Relaxed crystal structures

CdZr(PO4)2 (C2/m), relaxed in HSE06:
{"group": "C2/m", "cell": {"a": 8.347, "b": 5.385, "c": 7.183, "beta": 94.33}, "sites": [["Cd", "2a", 0, 0, 0], ["Zr", "2c", 0, 0, 0.5], ["P", "4i", 0.3404, 0, 0.2651], ["O", "4i", 0.2297, 0, 0.4259], ["O", "4i", 0.2492, 0, 0.0766], ["O", "8j", 0.051, 0.266, 0.7125]]}

Na2ZrTeO6 (R-3), relaxed in HSE06:
{"group": "R-3", "cell": {"a": 5.515, "c": 13.619}, "sites": [["Na", "6c", 0, 0, 0.2516], ["Zr", "3a", 0, 0, 0], ["Te", "3b", 0, 0, 0.5], ["O", "18f", 0.0158, 0.4399, 0.2471]]}

Na2ZrTeO6 (R-3), relaxed in r2SCAN:
{"group": "R-3", "cell": {"a": 5.525, "c": 13.63}, "sites": [["Na", "6c", 0, 0, 0.2523], ["Zr", "3a", 0, 0, 0], ["Te", "3b", 0, 0, 0.5], ["O", "18f", 0.016, 0.4362, 0.2473]]}
